Relaxed crystal structures

Ti2GeO2 (C2/m), relaxed in r2SCAN:
{"group": "C2/m", "cell": {"a": 9.861, "b": 2.922, "c": 8.971, "beta": 107.71}, "sites": [["Ti", "4i", 0.0255, 0, 0.2867], ["Ti", "4i", 0.2348, 0, 0.1465], ["Ge", "4i", 0.3563, 0, 0.4447], ["O", "4i", 0.1467, 0, 0.9051], ["O", "4i", 0.3937, 0, 0.8222]]}

Ti2GeO2 (P63/mmc), relaxed in r2SCAN:
{"group": "P6_3/mmc", "cell": {"a": 3.332, "c": 13.205}, "sites": [["Ge", "2b", 0, 0, 0.25], ["Ti", "4f", "1/3", "2/3", 0.1038], ["O", "4f", "1/3", "2/3", 0.9385]]}

Ti2GeO2 (P63/m), relaxed in r2SCAN:
{"group": "P6_3/m", "cell": {"a": 5.164, "c": 16.719}, "sites": [["Ti", "4f", "1/3", "2/3", 0.9862], ["Ti", "4f", "1/3", "2/3", 0.1527], ["Ti", "4e", 0, 0, 0.1177], ["O", "12i", 0.6382, 0.676, 0.0686], ["Ge", "6h", 0.3274, 0.2558, 0.25]]}

Ti2GeO2 (P1), relaxed in r2SCAN:
{"group": "P1", "cell": {"a": 5.054, "b": 5.057, "c": 41.077, "alpha": 90.44, "beta": 89.08, "gamma": 119.82}, "sites": [["Ti", "1a", 0.6667, 0.3333, 0.0034], ["Ti", "1a", 0.3343, 0.6672, 0.9961], ["Ti", "1a", 0.3261, 0.6666, 0.0597], ["Ti", "1a", -0.0066, 0.0003, 0.0524], ["Ti", "1a", 0.6749, 0.3338, 0.9397], ["Ti", "1a", 0.0077, 0.0002, 0.9471], ["Ti", "1a", -0.0146, -0.0002, 0.1161], ["Ti", "1a", 0.6527, 0.3335, 0.1086], ["Ti", "1a", 0.0159, 0.0006, 0.8833], ["Ti", "1a", 0.3482, 0.6669, 0.8908], ["Ti", "1a", 0.6436, 0.3323, 0.1728], ["Ti", "1a", 0.3124, 0.6658, 0.1645], ["Ti", "1a", 0.355, 0.6672, 0.8267], ["Ti", "1a", 0.6884, 0.3326, 0.8348], ["Ti", "1a", 0.3016, 0.6718, 0.2275], ["Ti", "1a", -0.0244, -0.0013, 0.2242], ["Ti", "1a", 0.6999, 0.337, 0.772], ["Ti", "1a", 0.0285, -0.0035, 0.7756], ["Ti", "1a", 0.3058, 0.3361, 0.2866], ["Ti", "1a", 0.628, 0.0097, 0.2868], ["Ti", "1a", -0.0397, 0.6626, 0.2813], ["Ti", "1a", 0.6942, 0.6661, 0.7157], ["Ti", "1a", 0.371, -0.0041, 0.713], ["Ti", "1a", 0.0438, 0.3388, 0.7135], ["Ti", "1a", 0.9437, 0.6698, 0.3898], ["Ti", "1a", 0.4098, 0.6658, 0.4477], ["Ti", "1a", 0.4034, 0.1628, 0.5004], ["Ti", "1a", 0.901, 0.1637, 0.5531], ["Ti", "1a", 0.8938, 0.6636, 0.607], ["Ti", "1a", 0.3735, 0.6639, 0.6579], ["Ge", "1a", -0.0474, -0.0287, 0.3354], ["Ge", "1a", 0.2725, 0.6664, 0.3366], ["Ge", "1a", 0.6484, 0.3635, 0.3364], ["Ge", "1a", 0.5918, 0.0032, 0.3945], ["Ge", "1a", 0.2474, 0.3244, 0.3947], ["Ge", "1a", 0.0719, -0.0118, 0.4468], ["Ge", "1a", 0.7463, 0.3384, 0.4466], ["Ge", "1a", 0.0741, 0.495, 0.5005], ["Ge", "1a", 0.7334, 0.8324, 0.5005], ["Ge", "1a", 0.567, 0.495, 0.5536], ["Ge", "1a", 0.231, 0.8295, 0.5534], ["Ge", "1a", 0.5624, 0.0013, 0.6063], ["Ge", "1a", 0.223, 0.3255, 0.6065], ["Ge", "1a", 0.0411, -0.0162, 0.6632], ["Ge", "1a", 0.7294, 0.3451, 0.663], ["O", "1a", 0.6449, 0.6668, 0.0279], ["O", "1a", 0.3303, 0.9817, 0.0279], ["O", "1a", 0.0161, 0.3529, 0.0279], ["O", "1a", 0.3561, 0.3338, 0.9716], ["O", "1a", 0.6707, 0.0189, 0.9716], ["O", "1a", 0.985, 0.6476, 0.9716], ["O", "1a", 0.6743, -0.0006, 0.0841], ["O", "1a", -0.0102, 0.6858, 0.0841], ["O", "1a", 0.3032, 0.3143, 0.0841], ["O", "1a", 0.3266, 0.0009, 0.9154], ["O", "1a", 0.0112, 0.3148, 0.9154], ["O", "1a", 0.698, 0.6863, 0.9154], ["O", "1a", 0.9634, 0.3343, 0.1403], ["O", "1a", 0.648, 0.6466, 0.1403], ["O", "1a", 0.3353, 0.0192, 0.1404], ["O", "1a", 0.0375, 0.6664, 0.8591], ["O", "1a", 0.3525, 0.3534, 0.8591], ["O", "1a", 0.6655, 0.9804, 0.8591], ["O", "1a", -0.0094, 0.6695, 0.1966], ["O", "1a", 0.3066, 0.3498, 0.1969], ["O", "1a", 0.6263, 0.9846, 0.1966], ["O", "1a", 1.0114, 0.3344, 0.8028], ["O", "1a", 0.6932, 0.6516, 0.8028], ["O", "1a", 0.3766, 0.0172, 0.8027], ["O", "1a", 0.3119, 0.0178, 0.2549], ["O", "1a", -0.0304, 0.3232, 0.2549], ["O", "1a", 0.6339, 0.6774, 0.2548], ["O", "1a", 0.7046, 0.0029, 0.7442], ["O", "1a", 0.0406, 0.6713, 0.744], ["O", "1a", 0.3604, 0.3252, 0.7442]]}

Ti2GeO2 (C2/m), relaxed in r2SCAN:
{"group": "C2/m", "cell": {"a": 9.717, "b": 2.978, "c": 17.591, "beta": 106.61}, "sites": [["Ti", "2a", 0, 0, 0], ["Ti", "4i", 0.7719, 0, 0.0726], ["Ti", "4i", 0.2506, 0, 0.2214], ["Ti", "4i", 0.0407, 0, 0.2952], ["Ti", "2c", 0, 0, 0.5], ["Ge", "4i", 0.3703, 0, 0.3731], ["Ge", "4i", 0.6689, 0, 0.432], ["O", "4i", 0.3905, 0, 0.0403], ["O", "4i", 0.1541, 0, 0.1032], ["O", "4i", 0.8704, 0, 0.1941], ["O", "4i", 0.6248, 0, 0.2402]]}

Ti2GeO2 (Cmcm), relaxed in r2SCAN:
{"group": "Cmcm", "cell": {"a": 2.863, "b": 22.016, "c": 4.085}, "sites": [["Ti", "4c", 0, 0.2869, 0.25], ["Ti", "4c", 0, 0.4167, 0.25], ["Ge", "4c", 0, 0.0389, 0.25], ["O", "4c", 0, 0.8513, 0.25], ["O", "4c", 0, 0.7207, 0.25]]}

Ti2GeO2 (Immm), relaxed in r2SCAN:
{"group": "Immm", "cell": {"a": 2.996, "b": 3.899, "c": 32.087}, "sites": [["Ti", "4i", 0, 0, 0.0795], ["Ti", "4i", 0, 0, 0.2766], ["Ti", "4i", 0, 0, 0.362], ["Ge", "2a", 0, 0, 0], ["Ge", "4i", 0, 0, 0.4537], ["O", "4j", 0.5, 0, 0.1265], ["O", "4j", 0.5, 0, 0.2307], ["O", "4j", 0.5, 0, 0.32]]}

Ti2GeO2 (Pnma), relaxed in r2SCAN:
{"group": "Pnma", "cell": {"a": 8.435, "b": 3.032, "c": 9.43}, "sites": [["Ge", "4c", 0.241, 0.25, 0.3084], ["O", "4c", 0.0365, 0.25, 0.6068], ["O", "4c", 0.1067, 0.25, 0.0352], ["Ti", "4c", 0.4863, 0.25, 0.6677], ["Ti", "4c", 0.3354, 0.25, 0.0369]]}

Ti2GeO2 (P1), relaxed in r2SCAN:
{"group": "P1", "cell": {"a": 5.071, "b": 5.071, "c": 41.766, "alpha": 86.56, "beta": 91.74, "gamma": 119.9}, "sites": [["Ti", "1a", 0.6667, 0.3333, 0.0036], ["Ti", "1a", 0.3333, 0.6705, 0.9964], ["Ti", "1a", 0.3336, 0.6395, 0.0589], ["Ti", "1a", 0.0001, -0.0235, 0.0517], ["Ti", "1a", 0.6662, 0.3642, 0.9411], ["Ti", "1a", -0.0001, 0.0273, 0.9483], ["Ti", "1a", 0.0005, -0.0545, 0.1142], ["Ti", "1a", 0.6671, 0.2828, 0.107], ["Ti", "1a", -0.0006, 0.0581, 0.8856], ["Ti", "1a", 0.3328, 0.721, 0.8931], ["Ti", "1a", 0.6673, 0.2514, 0.1696], ["Ti", "1a", 0.3338, 0.5889, 0.1624], ["Ti", "1a", 0.3311, 0.7519, 0.83], ["Ti", "1a", 0.6653, 0.4136, 0.8381], ["Ti", "1a", 0.3355, 0.5576, 0.2251], ["Ti", "1a", 0.0009, -0.1065, 0.2173], ["Ti", "1a", 0.6682, 0.4483, 0.7763], ["Ti", "1a", -0.0023, 0.1064, 0.7798], ["Ti", "1a", -0.0064, -0.1376, 0.2791], ["Ti", "1a", 0.6643, 0.191, 0.2744], ["Ti", "1a", 0.3324, 0.4814, 0.3533], ["Ti", "1a", 0.6549, 0.8049, 0.721], ["Ti", "1a", 0.332, 0.1353, 0.7184], ["Ti", "1a", 0.0054, 0.4792, 0.719], ["Ti", "1a", 0.8359, 0.9545, 0.4045], ["Ti", "1a", 0.3356, 0.9311, 0.4566], ["Ti", "1a", 0.3353, 0.4051, 0.5094], ["Ti", "1a", 0.8389, 0.3805, 0.5609], ["Ti", "1a", 0.8397, 0.8542, 0.6142], ["Ti", "1a", 0.3259, 0.83, 0.6641], ["Ge", "1a", 0.8359, 0.4848, 0.3279], ["Ge", "1a", 0.3443, -0.0011, 0.3291], ["Ge", "1a", 0.8334, -0.0148, 0.3365], ["Ge", "1a", 0.1664, 0.6208, 0.4036], ["Ge", "1a", 0.5013, 0.2939, 0.4037], ["Ge", "1a", 0.6561, 0.5964, 0.4561], ["Ge", "1a", 0.0142, 0.2653, 0.456], ["Ge", "1a", 0.6677, 0.0741, 0.5089], ["Ge", "1a", 0.005, 0.7374, 0.5088], ["Ge", "1a", 0.1673, 1.044, 0.5612], ["Ge", "1a", 0.508, 0.7151, 0.5614], ["Ge", "1a", 0.1678, 0.5165, 0.6135], ["Ge", "1a", 0.5078, 0.192, 0.6133], ["Ge", "1a", 0.6833, 0.5087, 0.6692], ["Ge", "1a", -0.0051, 0.1481, 0.6694], ["O", "1a", 0.6481, 0.655, 0.0277], ["O", "1a", 0.3334, 0.9695, 0.0277], ["O", "1a", 0.0193, 0.3407, 0.0277], ["O", "1a", 0.352, 0.349, 0.9724], ["O", "1a", 0.6663, 0.0341, 0.9725], ["O", "1a", 0.9809, 0.6629, 0.9724], ["O", "1a", 0.6856, -0.0389, 0.0829], ["O", "1a", 0.0002, 0.6464, 0.0829], ["O", "1a", 0.3146, 0.2754, 0.0829], ["O", "1a", 0.3144, 0.0431, 0.9172], ["O", "1a", -0.0009, 0.3569, 0.9172], ["O", "1a", 0.6858, 0.7283, 0.9172], ["O", "1a", 0.9818, 0.2671, 0.1382], ["O", "1a", 0.6675, 0.5821, 0.1382], ["O", "1a", 0.3529, -0.0469, 0.1382], ["O", "1a", 0.0179, 0.7356, 0.8619], ["O", "1a", 0.3328, 0.4227, 0.8619], ["O", "1a", 0.646, 1.0498, 0.8619], ["O", "1a", 0.0208, 0.5726, 0.1934], ["O", "1a", 0.3341, 0.2602, 0.1934], ["O", "1a", 0.6471, 0.8865, 0.1935], ["O", "1a", 0.9837, 0.4309, 0.8066], ["O", "1a", 0.6659, 0.7479, 0.8066], ["O", "1a", 0.3491, 0.1135, 0.8065], ["O", "1a", 0.3155, -0.113, 0.2485], ["O", "1a", -0.004, 0.1916, 0.2487], ["O", "1a", 0.6916, 0.5549, 0.2483], ["O", "1a", 0.6695, 0.1278, 0.749], ["O", "1a", 0.0052, 0.7963, 0.7488], ["O", "1a", 0.3256, 0.4503, 0.749]]}

Ti2GeO2 (C2/m), relaxed in r2SCAN:
{"group": "C2/m", "cell": {"a": 9.846, "b": 2.935, "c": 17.947, "beta": 106.85}, "sites": [["O", "2a", 0, 0, 0], ["O", "2c", 0, 0, 0.5], ["O", "4i", 0.769, 0, 0.0624], ["O", "4i", 0.489, 0, 0.1489], ["O", "4i", 0.2417, 0, 0.1964], ["Ti", "4i", 0.3924, 0, 0.0349], ["Ti", "4i", 0.8693, 0, 0.1797], ["Ti", "4i", 0.6548, 0, 0.248], ["Ti", "4i", 0.5944, 0, 0.4582], ["Ge", "4i", 0.9835, 0, 0.3262], ["Ge", "4i", 0.2609, 0, 0.3847]]}

Ti2GeO2 (C2/m), relaxed in PBEsol:
{"group": "C2/m", "cell": {"a": 9.767, "b": 2.904, "c": 8.918, "beta": 107.19}, "sites": [["Ti", "4i", 0.0249, 0, 0.2864], ["Ti", "4i", 0.2364, 0, 0.1454], ["Ge", "4i", 0.3558, 0, 0.4457], ["O", "4i", 0.1433, 0, 0.9078], ["O", "4i", 0.3913, 0, 0.8178]]}

Ti2GeO2 (Pmmn), relaxed in r2SCAN:
{"group": "Pmmn", "origin": 2, "cell": {"a": 2.897, "b": 8.542, "c": 14.145}, "sites": [["Ti", "2a", 0.25, 0.25, 0.0573], ["Ti", "2a", 0.25, 0.25, 0.4106], ["Ti", "4e", 0.25, 0.5256, 0.7836], ["Ti", "4e", 0.25, 0.5784, 0.4007], ["Ge", "2b", 0.25, 0.75, 0.2412], ["Ge", "4e", 0.25, 0.5856, 0.0704], ["O", "2a", 0.25, 0.25, 0.5654], ["O", "2b", 0.25, 0.75, 0.8429], ["O", "4e", 0.25, 0.0967, 0.3026], ["O", "4e", 0.25, 0.5877, 0.5528]]}

Ti2GeO2 (Pmmn), relaxed in PBEsol:
{"group": "Pmmn", "origin": 2, "cell": {"a": 2.877, "b": 8.476, "c": 14.068}, "sites": [["Ti", "2a", 0.25, 0.25, 0.0586], ["Ti", "2a", 0.25, 0.25, 0.4098], ["Ti", "4e", 0.25, 0.5255, 0.784], ["Ti", "4e", 0.25, 0.5781, 0.4009], ["Ge", "2b", 0.25, 0.75, 0.2416], ["Ge", "4e", 0.25, 0.5866, 0.0698], ["O", "2a", 0.25, 0.25, 0.5654], ["O", "2b", 0.25, 0.75, 0.8414], ["O", "4e", 0.25, 0.0976, 0.303], ["O", "4e", 0.25, 0.588, 0.5531]]}
